Relaxed structures from a DFT study of randomly placed Al atoms on Nb sites in Al3Nb (I4/mmm); D022 structure, 12.0 per 100 lattice sites, or 48% of the Nb sites

They can include metastable forms, forms that only their symmetry keeps from distorting, and reference structures, such as a clean host or a free molecule. Many lattices were held, and may come from another functional. Learned potentials proposed many of the starting structures, and made any amorphous part.

A periodic cell (167 Al and 25 Nb atoms), relaxed in PBEsol with the lattice free:
192
Lattice="-7.8664 7.9717 -8.2691 3.9041 11.8401 8.1883 11.8091 3.9824 -8.281" pbc="T T T"
Al 3.947 11.935 -12.45
Al 2.067 9.911 -12.407
Al 5.828 9.87 -12.412
Nb 1.998 13.928 -12.407
Nb 5.827 13.953 -12.352
Al 3.935 15.937 -12.367
Al 1.969 7.92 -10.352
Al 5.905 7.958 -10.39
Al 3.923 9.928 -10.358
Al 7.88 9.932 -10.382
Al -0.001 9.958 -10.366
Al 7.872 13.864 -10.357
Al 1.976 11.939 -10.334
Al 5.857 11.911 -10.343
Al 3.911 13.849 -10.282
Al 1.942 15.887 -10.324
Al 5.877 15.862 -10.313
Al 11.731 4.022 -8.26
Al 5.928 5.962 -8.303
Al 9.836 6.033 -8.344
Nb 7.833 7.944 -8.345
Nb 3.959 7.973 -8.293
Nb -3.943 8.051 -8.282
Nb -0.001 8.064 -8.279
Al 1.953 9.945 -8.289
Al 5.954 9.944 -8.281
Al 9.835 9.944 -8.333
Al -1.99 10.012 -8.278
Al -0.028 11.969 -8.307
Al 7.939 11.96 -8.313
Al 7.815 15.784 -8.291
Al 3.954 15.87 -8.294
Al 5.929 17.835 -8.34
Al 1.954 17.855 -8.32
Nb 4.016 19.83 -8.321
Nb 7.833 19.864 -8.296
Al 5.909 21.816 -8.289
Nb 3.918 11.83 -8.207
Al 5.88 13.828 -8.226
Al 1.939 13.905 -8.227
Al -0.016 6.029 -6.292
Al 9.864 7.951 -6.253
Al 11.777 9.905 -6.259
Al 9.918 11.885 -6.265
Al 9.859 15.796 -6.262
Al -0.006 17.822 -6.265
Al 7.831 17.809 -6.274
Al 3.92 17.875 -6.284
Al 1.996 19.828 -6.318
Al 5.887 19.751 -6.257
Al 9.832 19.812 -6.311
Al 3.951 21.782 -6.271
Al 7.84 21.8 -6.268
Al 5.935 4.003 -6.225
Al 9.865 4.028 -6.216
Al 3.886 5.977 -6.239
Al 7.93 6.007 -6.249
Al 11.797 6.042 -6.234
Al -3.934 6.051 -6.222
Al 1.943 7.912 -6.235
Al 5.914 7.949 -6.232
Al -5.91 8.03 -6.193
Al -1.982 7.958 -6.224
Al 3.899 9.889 -6.187
Al 7.931 9.901 -6.247
Al -3.984 9.958 -6.168
Al -0.025 9.956 -6.224
Al 5.91 11.843 -6.19
Al -5.913 11.896 -6.204
Al 1.93 11.922 -6.214
Al -2.048 11.959 -6.225
Al 3.91 13.849 -6.19
Al 7.893 13.816 -6.227
Al -3.931 13.913 -6.228
Al -0.074 13.926 -6.217
Al 5.859 15.841 -6.225
Al -2.007 15.853 -6.22
Al 1.926 15.883 -6.239
Al 7.826 19.696 -4.266
Al -3.915 4.047 -4.202
Al -0.01 3.971 -4.246
Al 3.918 3.969 -4.201
Al 7.891 3.982 -4.166
Nb 1.898 5.917 -4.23
Nb -1.929 5.976 -4.21
Al 5.856 6.056 -4.183
Al 0.024 7.929 -4.205
Al 3.8 7.907 -4.153
Al 7.894 7.965 -4.177
Al 5.805 9.815 -4.155
Al -1.914 9.895 -4.172
Nb 9.883 9.917 -4.164
Al 1.932 9.952 -4.165
Al 7.868 11.814 -4.17
Al -0.048 11.938 -4.214
Al 11.822 11.868 -4.17
Al 1.974 13.811 -4.166
Nb 9.849 13.781 -4.187
Al -0.007 15.835 -4.166
Al 3.877 15.85 -4.165
Al 7.859 15.829 -4.239
Al 11.754 15.832 -4.18
Al -3.927 15.925 -4.151
Nb 5.79 17.788 -4.222
Nb 1.977 17.883 -4.215
Al 9.871 17.889 -4.245
Al 3.939 19.845 -4.215
Al -3.992 7.911 -4.089
Al 3.916 11.843 -4.086
Al -3.927 11.85 -4.075
Al 5.867 13.813 -4.139
Al -5.836 13.921 -4.147
Nb -2.048 13.88 -4.137
Al 9.83 15.818 -2.166
Al 1.937 15.872 -2.165
Al 7.809 17.811 -2.199
Al 0.016 17.914 -2.153
Al 11.818 17.858 -2.205
Al 1.941 19.874 -2.166
Al -0.026 2.029 -2.12
Al 3.958 2 -2.128
Al 1.957 3.999 -2.148
Al 5.86 3.966 -2.135
Al -1.956 4.059 -2.122
Al 0.019 5.933 -2.145
Al 3.852 5.923 -2.145
Al 7.882 5.963 -2.097
Al -1.909 7.87 -2.12
Al 1.945 7.859 -2.15
Al 5.863 7.911 -2.126
Al 0.006 9.901 -2.144
Al 3.901 9.878 -2.077
Al 7.883 9.867 -2.115
Al 11.791 9.927 -2.093
Al -1.984 11.899 -2.077
Al 1.948 11.892 -2.094
Al 5.91 11.852 -2.079
Al 9.866 11.87 -2.083
Al 13.776 11.925 -2.105
Al -0.051 13.839 -2.125
Al 11.805 13.796 -2.103
Al 3.928 13.861 -2.088
Al 7.887 13.888 -2.141
Al 13.742 15.813 -2.127
Al -1.995 15.869 -2.089
Al 5.887 15.87 -2.15
Al -3.975 17.84 -2.093
Al 3.887 17.897 -2.121
Al -3.938 13.904 -2.048
Al 1.926 1.983 -0.064
Nb 0.027 4.006 -0.06
Al 5.86 5.912 -0.072
Nb 0.061 7.903 -0.07
Nb 3.914 7.854 -0.067
Al -1.934 9.895 -0.07
Al 2.011 9.912 -0.083
Al 5.877 9.884 -0.056
Nb -0.01 11.837 -0.088
Al 7.864 11.896 -0.07
Al 1.948 13.811 -0.056
Al 5.902 13.913 -0.084
Al 9.876 13.862 -0.063
Al 11.866 15.804 -0.074
Al 0.034 15.874 -0.101
Al 3.848 15.858 -0.115
Nb 7.896 15.901 -0.111
Al 5.836 17.818 -0.116
Al -1.999 17.875 -0.059
Al 1.945 17.917 -0.106
Nb 3.869 3.981 -0.021
Al 1.956 5.938 -0.027
Nb 7.788 7.888 -0.035
Al 3.956 11.893 -0.022
Al -2.003 13.841 -0.017
Al 5.87 15.847 1.923
Al 1.923 15.882 1.931
Al 1.954 7.956 2.017
Al -0.006 9.87 2.007
Al 3.884 9.864 1.999
Al 1.915 11.79 1.988
Al 5.901 11.864 1.979
Al -0.012 13.802 1.996
Al 3.89 13.839 1.964
Al 7.878 13.888 1.968
Al 7.87 11.879 3.998
Al 5.853 13.832 4.032
Nb 9.854 13.841 4.003
Al 1.905 13.864 4.017
Nb 1.909 9.878 4.118
Al 5.876 9.905 4.076
Al 3.868 11.858 4.053
Al 5.851 11.855 6.124

A periodic cell (167 Al and 25 Nb atoms), relaxed in PBEsol with the lattice free:
192
Lattice="13.7347 -1.9731 -4.1435 -1.9553 5.9152 -12.4082 5.8894 13.83 4.1448" pbc="T T T"
Al 11.779 5.87 -14.458
Al 13.711 7.924 -14.548
Al 9.853 3.917 -14.442
Al 7.885 5.968 -14.428
Al 11.777 7.865 -12.492
Al 13.687 9.798 -12.458
Al 7.906 3.978 -12.443
Nb 1.873 5.938 -12.374
Al 5.946 5.94 -12.395
Al 9.82 5.969 -12.396
Al 3.9 7.905 -12.36
Al 7.886 7.974 -12.415
Al 9.923 9.939 -12.436
Al 15.656 11.834 -12.378
Nb 13.866 13.831 -12.359
Al 15.727 15.833 -12.391
Al 11.718 3.944 -12.34
Nb 5.868 9.879 -12.322
Al 7.864 11.837 -12.326
Al 11.875 11.904 -12.334
Al 5.914 3.859 -10.382
Al 3.928 5.835 -10.378
Al 11.752 5.908 -10.381
Al 13.766 7.845 -10.436
Al 9.799 7.924 -10.354
Al 11.822 9.85 -10.367
Al 3.891 9.951 -10.352
Al 1.954 11.932 -10.357
Al 11.865 13.883 -10.366
Al 9.835 15.793 -10.383
Al 13.798 15.795 -10.355
Al 11.72 1.949 -10.283
Al 9.75 3.911 -10.325
Al 0.01 5.856 -10.284
Al 7.84 5.906 -10.342
Al 1.968 7.87 -10.339
Al 5.848 7.9 -10.319
Al 7.861 9.909 -10.324
Al 5.839 11.869 -10.304
Al 9.898 11.864 -10.331
Al 13.77 11.852 -10.323
Al 7.838 13.83 -10.326
Al 3.883 13.863 -10.348
Al 15.729 13.894 -10.296
Al 17.631 15.789 -10.28
Al 11.802 17.798 -10.349
Al 13.739 5.872 -8.36
Nb 11.848 7.851 -8.379
Al 1.971 9.886 -8.385
Nb 11.856 15.849 -8.353
Nb 3.946 3.821 -8.302
Nb 7.811 3.889 -8.263
Al 2.003 5.837 -8.292
Al 5.868 5.852 -8.329
Al 9.716 5.987 -8.328
Al 0.03 7.831 -8.279
Al 3.912 7.87 -8.305
Al 7.751 7.956 -8.289
Al 9.891 9.846 -8.284
Al 13.772 9.849 -8.34
Al 5.843 9.969 -8.311
Al 7.933 11.82 -8.26
Nb 3.88 11.949 -8.268
Al 11.869 11.869 -8.264
Al 5.898 13.806 -8.254
Al 9.901 13.817 -8.344
Al 13.762 13.85 -8.294
Al 7.915 15.727 -8.29
Al 9.819 17.794 -8.337
Al 9.804 1.971 -8.188
Al -0.012 3.952 -8.239
Al 11.728 3.986 -8.243
Al 15.706 11.876 -8.247
Al 17.632 13.883 -8.197
Nb 3.909 15.774 -8.203
Nb 15.676 15.803 -8.221
Al 5.935 17.692 -8.224
Nb 4.02 19.692 -8.213
Al 5.852 7.834 -6.277
Al 2.001 7.851 -6.286
Al 9.826 7.875 -6.257
Al 15.686 9.783 -6.259
Al 3.907 9.898 -6.285
Al 1.956 11.771 -6.257
Al 9.894 15.773 -6.273
Al 3.987 1.95 -6.171
Al 11.806 1.968 -6.163
Al 2.011 3.914 -6.192
Al 5.881 3.92 -6.177
Al 9.782 3.991 -6.175
Al 13.758 4.028 -6.198
Al 3.949 5.811 -6.234
Al 0.022 5.851 -6.199
Al 7.813 5.874 -6.233
Al 11.777 6 -6.21
Al 15.689 5.956 -6.217
Al 13.752 7.872 -6.243
Al 11.849 9.824 -6.228
Al 7.86 9.876 -6.248
Al 5.856 11.842 -6.226
Al 13.764 11.831 -6.226
Al 17.607 11.836 -6.23
Al 9.913 11.855 -6.242
Al 3.889 13.816 -6.155
Al 7.891 13.808 -6.227
Al 11.829 13.883 -6.239
Al 15.668 13.883 -6.162
Al 5.891 15.792 -6.163
Al 13.744 15.803 -6.197
Al 7.914 17.717 -6.242
Al 9.807 0.001 -6.122
Al 7.797 1.982 -6.116
Al 13.725 2.009 -4.156
Nb 1.989 5.934 -4.15
Al 3.912 7.867 -4.181
Al 7.829 7.873 -4.156
Nb 1.954 9.777 -4.234
Nb 5.862 9.768 -4.244
Al 9.772 9.898 -4.174
Al 3.907 11.773 -4.184
Al 7.791 11.899 -4.224
Nb 9.893 13.837 -4.162
Al 7.85 15.729 -4.151
Al 11.822 -0.033 -4.084
Al 2.026 1.9 -4.135
Al 9.845 1.965 -4.096
Al 0.009 3.92 -4.126
Al 7.863 3.941 -4.095
Al 3.91 3.963 -4.065
Al 11.769 4.019 -4.12
Al 15.657 4.02 -4.109
Nb 5.861 5.932 -4.128
Nb 9.788 5.976 -4.129
Nb 13.736 6.019 -4.11
Al 15.702 7.931 -4.136
Al 11.768 7.961 -4.102
Nb 13.801 9.893 -4.115
Al 11.801 11.836 -4.133
Al 15.707 11.836 -4.108
Al 5.75 13.846 -4.117
Nb 13.754 13.806 -4.07
Nb 17.633 13.774 -4.093
Al 11.81 15.768 -4.104
Al 7.808 0.077 -4.011
Nb 5.829 2.04 -4.023
Al 5.845 11.782 -2.164
Al -0.007 1.905 -2.06
Al 11.815 2.051 -2.107
Al 13.763 4.044 -2.101
Al 5.846 7.91 -2.053
Al 9.772 7.908 -2.056
Al 3.909 9.836 -2.121
Al 7.806 9.891 -2.134
Al 11.795 9.861 -2.057
Al 9.803 11.861 -2.089
Al 7.856 13.792 -2.122
Al 5.842 0.048 -2.006
Al 3.893 1.957 -2.012
Al 7.811 2.072 -2.015
Al 1.92 3.988 -2.036
Al 5.872 3.988 -1.989
Al 9.78 4.026 -2.04
Al 7.815 5.904 -2.028
Al 3.891 6.009 -2.032
Al 11.781 5.977 -2.038
Al 15.721 6.012 -2.034
Al 13.813 7.91 -2.006
Al 15.752 9.849 -2.033
Al 17.712 11.817 -2.037
Al 13.754 11.859 -2.017
Al 11.798 13.854 -1.983
Al 5.887 15.817 -2.044
Nb 7.791 11.816 -0.072
Nb 3.912 11.854 -0.055
Al 5.892 13.804 -0.061
Al 1.938 2.005 0.026
Al 3.866 4.026 0.003
Al 5.85 5.965 0.041
Al 7.851 7.892 0.01
Al 11.785 7.9 0
Nb 3.869 7.973 0.004
Al 13.788 9.824 -0.005
Al 5.862 9.857 -0.02
Al 9.788 9.894 -0.006
Al 11.849 11.795 0
Al 15.659 11.901 0.022
Al 9.865 13.736 0.026
Al 3.941 9.894 2.082
Al 7.806 9.903 2.075
Al 5.887 11.834 2.066
Al 9.765 11.845 2.085
Al 7.83 13.749 2.056

A periodic cell (167 Al and 25 Nb atoms), relaxed in PBEsol with the lattice free:
192
Lattice="-1.9181 -13.7728 -4.08 13.7407 -1.9972 -4.1281 5.91 -5.9909 12.4493" pbc="T T T"
Al 9.891 -15.775 -6.205
Al 7.884 -13.831 -6.216
Al 9.893 -11.848 -6.204
Al 11.846 -9.832 -6.173
Al 11.812 -13.87 -6.142
Al 7.976 -7.968 -4.155
Al 9.83 -5.878 -4.165
Al 11.785 -3.907 -4.243
Al 7.875 -15.789 -4.126
Al 11.775 -15.814 -4.072
Nb 6.003 -13.878 -4.127
Al 2.053 -13.797 -4.067
Nb 9.783 -13.824 -4.133
Al 4.011 -11.86 -4.134
Al 11.844 -11.915 -4.119
Al 7.844 -11.814 -4.146
Nb 9.906 -9.994 -4.114
Nb 13.749 -9.853 -4.058
Al 5.858 -9.804 -4.071
Al 11.748 -7.92 -4.074
Al 13.689 -5.897 -4.147
Al 13.761 -13.929 -4.036
Al 9.795 -3.932 -2.181
Al 5.902 -7.917 -2.071
Al 7.885 -5.961 -2.126
Al 3.902 -5.917 -2.06
Al 11.762 -5.931 -2.112
Al 5.89 -3.964 -2.093
Al 13.699 -3.95 -2.094
Al 7.779 -2.015 -2.138
Al 11.723 -17.723 -2.044
Al 5.967 -15.796 -2.005
Al 9.794 -15.781 -2.008
Al 13.772 -15.814 -1.99
Al 0.077 -13.836 -1.969
Al 4.068 -13.837 -2.019
Al 7.885 -13.829 -1.996
Al 11.725 -13.838 -2.011
Al 2.05 -11.876 -2.004
Al 5.954 -11.888 -2.041
Al 9.822 -11.884 -2
Al 13.762 -11.852 -2.02
Al 11.79 -9.998 -1.993
Al 0.049 -9.854 -1.997
Al 3.943 -9.868 -2.04
Al 7.918 -9.925 -2.045
Al 9.834 -7.991 -2.048
Al 13.726 -7.952 -2.001
Al 1.979 -7.824 -2.045
Al 9.82 -5.982 -0.051
Al 13.67 -5.879 -0.06
Nb 7.887 -3.984 -0.085
Nb 11.665 -3.931 -0.097
Nb 4.025 -11.847 0.049
Al 1.959 -9.89 0.014
Nb 3.989 -7.894 0.029
Nb 7.813 -7.918 -0.015
Al 11.838 -7.92 0.026
Al 15.671 -7.82 0.02
Al 5.939 -5.94 -0.005
Al 15.685 -4.007 0.018
Al 2.03 -2.022 0.044
Al 5.911 -2.032 -0.003
Nb 0.075 -0.029 0.002
Al 9.842 -17.73 0.11
Al 13.816 -17.686 0.092
Nb 4.06 -15.783 0.137
Nb 11.759 -15.78 0.098
Al 13.801 -13.906 0.06
Al 2.058 -13.838 0.073
Al 5.953 -13.817 0.115
Al 9.814 -13.825 0.116
Nb 11.815 -11.922 0.123
Nb 15.67 -11.86 0.102
Nb 7.858 -11.849 0.124
Al 5.909 -9.872 0.057
Al 9.852 -9.877 0.094
Al 13.764 -9.885 0.097
Al 1.984 -5.907 0.099
Nb 4.011 -4.044 0.066
Nb 7.869 -15.788 0.176
Al 11.747 -5.853 2.026
Al 13.784 -15.811 2.139
Al 2.028 -11.795 2.123
Al 11.785 -9.903 2.138
Al 15.692 -9.892 2.131
Al 7.897 -9.844 2.131
Al 1.994 -7.921 2.146
Al 13.713 -7.858 2.083
Al 9.813 -7.848 2.057
Al 7.871 -5.91 2.084
Al 15.673 -5.892 2.051
Al 5.958 -3.987 2.101
Al 9.796 -3.965 2.059
Al 1.991 -3.93 2.083
Al 4.044 -2.026 2.089
Al 13.761 -19.769 2.156
Al 7.929 -17.762 2.242
Al 11.801 -17.76 2.168
Al 15.768 -17.823 2.168
Al 2.068 -15.795 2.183
Al 5.937 -15.79 2.246
Al 9.856 -15.785 2.21
Al 11.796 -13.856 2.181
Al 3.979 -13.801 2.165
Al 7.885 -13.831 2.203
Al 15.767 -13.82 2.16
Al 9.854 -11.875 2.162
Al 13.749 -11.923 2.181
Al 5.912 -11.83 2.166
Al 3.936 -9.827 2.16
Al 5.928 -7.856 2.156
Al 4.01 -5.937 2.154
Al 11.776 -7.906 4.098
Al 15.614 -7.927 4.131
Nb 13.741 -5.868 4.113
Al 11.758 -19.757 4.218
Al 15.799 -19.827 4.19
Al 17.714 -17.851 4.235
Al 9.887 -17.751 4.231
Al 13.791 -17.845 4.205
Al 15.758 -15.812 4.159
Al 13.745 -13.886 4.199
Al 2.165 -13.795 4.221
Al 5.932 -13.803 4.222
Al 9.819 -13.849 4.223
Al 7.908 -11.891 4.222
Al 15.748 -11.937 4.245
Al 3.986 -11.765 4.213
Al 13.722 -9.988 4.177
Al 5.996 -9.901 4.181
Al 9.816 -9.934 4.173
Al 17.622 -9.855 4.169
Al 3.953 -7.872 4.248
Al 7.907 -7.882 4.171
Nb 17.588 -5.994 4.18
Nb 5.974 -5.892 4.238
Nb 9.82 -5.862 4.161
Al 7.879 -3.962 4.21
Al 3.968 -3.942 4.16
Al 6 -17.772 4.266
Al 4.001 -15.852 4.319
Al 11.823 -15.827 4.281
Al 11.781 -11.936 4.285
Al 7.908 -15.806 4.361
Al 5.92 -11.838 6.231
Al 7.911 -9.867 6.214
Al 11.776 -9.902 6.199
Al 15.716 -9.889 6.199
Al 9.841 -7.876 6.2
Al 13.68 -7.907 6.165
Al 17.72 -7.947 6.217
Al 11.77 -5.982 6.23
Al 3.946 -5.89 6.234
Al 9.905 -19.845 6.289
Al 3.996 -17.853 6.281
Al 7.949 -17.845 6.331
Al 11.826 -17.84 6.3
Al 13.826 -15.874 6.288
Al 9.837 -15.842 6.349
Al 11.815 -13.906 6.312
Al 15.816 -13.946 6.261
Al 3.991 -13.811 6.273
Al 7.863 -13.835 6.313
Al 13.805 -11.963 6.259
Al 9.852 -11.905 6.289
Al 17.707 -11.933 6.26
Al 3.943 -9.875 6.25
Al 5.941 -7.891 6.269
Al 7.907 -5.979 6.301
Al 5.901 -3.98 6.313
Al 5.941 -15.844 6.374
Al 13.723 -9.928 8.196
Al 15.676 -7.929 8.244
Al 5.963 -13.885 8.318
Al 9.781 -13.809 8.307
Al 11.891 -11.999 8.342
Nb 4.065 -11.856 8.315
Nb 7.813 -11.781 8.283
Al 9.9 -10.01 8.288
Al 5.903 -9.831 8.315
Nb 7.954 -8.042 8.329
Nb 11.731 -7.997 8.264
Al 5.938 -5.977 8.317
Al 5.984 -17.84 8.392
Al 7.926 -15.867 8.416
Al 9.853 -6.006 8.375
Al 5.945 -11.93 10.415
Al 7.924 -9.956 10.442
Al 9.861 -8.05 10.436
Al 5.957 -7.936 10.355
Al 7.893 -6.042 10.367

A periodic cell (144 Al and 48 Nb atoms), relaxed in PBEsol with the lattice free:
192
Lattice="-7.6511 7.6551 -8.5655 3.8263 11.4818 8.564 11.4785 3.8289 -8.5661" pbc="T T T"
Nb 1.915 9.57 -12.848
Nb 5.741 9.571 -12.849
Al 3.828 11.484 -12.849
Nb 5.741 13.398 -12.849
Al 1.913 7.655 -10.707
Al 5.739 7.656 -10.708
Al 0.001 9.569 -10.708
Al 3.827 9.57 -10.708
Al 7.653 9.57 -10.708
Al 1.913 11.483 -10.708
Al 5.739 11.483 -10.708
Al 3.827 13.397 -10.708
Al 7.653 13.398 -10.708
Al 5.739 15.31 -10.708
Al 1.914 5.742 -8.566
Al 5.74 5.742 -8.566
Al 9.566 5.742 -8.566
Nb -3.824 7.656 -8.565
Nb 0.002 7.656 -8.565
Nb 3.828 7.656 -8.566
Nb 7.654 7.657 -8.566
Al -1.911 9.569 -8.566
Al 1.915 9.57 -8.566
Al 5.741 9.57 -8.566
Al 9.567 9.57 -8.566
Nb 0.002 11.484 -8.566
Nb 3.828 11.484 -8.566
Nb 7.654 11.484 -8.566
Al 1.915 13.397 -8.566
Al 5.741 13.397 -8.567
Nb 3.828 15.311 -8.566
Nb 7.654 15.312 -8.566
Al 5.741 17.225 -8.567
Nb 7.654 19.139 -8.567
Al 5.739 3.828 -6.425
Al 9.565 3.828 -6.425
Al -3.826 5.741 -6.424
Al 0 5.741 -6.424
Al 3.826 5.741 -6.425
Al 7.651 5.741 -6.425
Al 11.478 5.742 -6.425
Al -5.738 7.655 -6.425
Al -1.912 7.656 -6.425
Al 1.914 7.656 -6.425
Al 5.739 7.656 -6.425
Al 9.565 7.656 -6.425
Al -3.826 9.568 -6.425
Al 0 9.569 -6.425
Al 3.826 9.569 -6.425
Al 7.652 9.569 -6.425
Al 11.478 9.569 -6.425
Al -1.912 11.483 -6.425
Al 1.914 11.483 -6.425
Al 5.74 11.483 -6.426
Al 9.566 11.483 -6.426
Al 0 13.396 -6.425
Al 3.826 13.396 -6.425
Al 7.652 13.396 -6.426
Al 1.914 15.31 -6.426
Al 5.74 15.311 -6.426
Al 9.566 15.311 -6.426
Al 3.826 17.223 -6.426
Al 7.652 17.224 -6.426
Al 5.74 19.138 -6.426
Al 9.566 19.138 -6.426
Al 7.652 21.051 -6.426
Nb 5.74 1.915 -4.283
Al -3.825 3.828 -4.283
Al 0.001 3.828 -4.283
Al 3.827 3.828 -4.283
Al 7.653 3.828 -4.284
Nb -1.912 5.742 -4.283
Nb 1.914 5.742 -4.283
Nb 5.74 5.742 -4.283
Nb 9.566 5.743 -4.283
Al -3.825 7.655 -4.283
Al 0.001 7.656 -4.283
Al 3.827 7.655 -4.283
Al 7.653 7.656 -4.284
Al 11.479 7.656 -4.284
Nb -1.911 9.57 -4.283
Nb 1.915 9.57 -4.283
Nb 5.74 9.57 -4.283
Nb 9.566 9.57 -4.283
Al -3.825 11.483 -4.284
Al 0.002 11.483 -4.284
Al 3.828 11.483 -4.284
Al 7.653 11.483 -4.284
Al 11.479 11.483 -4.284
Nb -1.911 13.397 -4.283
Nb 1.915 13.397 -4.283
Nb 5.741 13.397 -4.284
Nb 9.567 13.397 -4.284
Al 0.002 15.31 -4.284
Al 3.828 15.31 -4.284
Al 7.654 15.311 -4.284
Al 11.479 15.311 -4.284
Nb 1.915 17.225 -4.284
Nb 5.741 17.225 -4.284
Nb 9.567 17.225 -4.284
Al 3.828 19.138 -4.284
Al 7.654 19.138 -4.285
Al 0 1.914 -2.142
Al 3.826 1.914 -2.142
Al -1.914 3.827 -2.142
Al 1.912 3.827 -2.142
Al 5.738 3.827 -2.142
Al 0 5.741 -2.142
Al 3.826 5.741 -2.142
Al 7.652 5.742 -2.143
Al -1.913 7.655 -2.142
Al 1.913 7.655 -2.142
Al 5.738 7.654 -2.142
Al 9.564 7.655 -2.142
Al 0.001 9.569 -2.143
Al 3.827 9.569 -2.143
Al 7.652 9.569 -2.143
Al 11.478 9.569 -2.143
Al -1.913 11.482 -2.142
Al 1.913 11.482 -2.143
Al 5.739 11.482 -2.143
Al 9.564 11.482 -2.143
Al 13.39 11.483 -2.143
Al -3.825 13.396 -2.143
Al 0.001 13.396 -2.143
Al 3.827 13.397 -2.143
Al 7.652 13.396 -2.143
Al 11.478 13.397 -2.143
Al -1.913 15.309 -2.143
Al 1.913 15.31 -2.143
Al 5.739 15.31 -2.143
Al 9.565 15.31 -2.143
Al 13.391 15.31 -2.143
Al 0.001 17.224 -2.143
Al 3.827 17.224 -2.143
Al 7.653 17.224 -2.144
Al 11.479 17.224 -2.144
Al 1.913 19.137 -2.143
Nb 0 0 0
Al 1.914 1.914 0
Nb 0.001 3.828 0
Nb 3.827 3.828 0
Al 1.914 5.741 -0.001
Al 5.74 5.741 -0.001
Nb 0.001 7.656 0
Nb 3.827 7.656 0
Nb 7.653 7.656 -0.001
Al -1.912 9.569 -0.001
Al 1.914 9.569 -0.001
Al 5.74 9.569 -0.001
Al 9.566 9.569 -0.001
Nb 0.001 11.483 -0.001
Nb 3.827 11.483 -0.001
Nb 7.653 11.483 -0.001
Nb 11.479 11.483 -0.001
Al -1.912 13.396 -0.001
Al 1.914 13.396 -0.001
Al 5.74 13.397 -0.001
Al 9.566 13.396 -0.001
Al 13.392 13.397 -0.002
Nb 0.002 15.31 -0.001
Nb 3.828 15.311 -0.001
Nb 7.653 15.311 -0.001
Nb 11.479 15.311 -0.001
Al -1.911 17.224 -0.001
Al 1.915 17.224 -0.001
Al 1.913 3.827 2.14
Al 3.825 5.74 2.141
Al 1.913 7.655 2.14
Al 5.739 7.655 2.14
Al -0.001 9.568 2.14
Al 3.825 9.568 2.14
Al 7.651 9.568 2.14
Al 1.913 11.482 2.14
Al 5.739 11.482 2.14
Al 9.565 11.483 2.14
Al 0 13.395 2.14
Al 3.826 13.395 2.14
Al 7.651 13.396 2.14
Al 11.478 13.396 2.14
Al 1.913 15.31 2.14
Al 5.739 15.31 2.139
Nb 1.914 5.741 4.282
Al 3.827 7.655 4.282
Nb 1.914 9.569 4.282
Nb 5.74 9.569 4.282
Al 3.827 11.482 4.282
Al 7.653 11.482 4.281
Nb 1.914 13.396 4.282
Nb 5.74 13.397 4.282
Al 3.826 9.568 6.423
Al 5.738 11.481 6.423
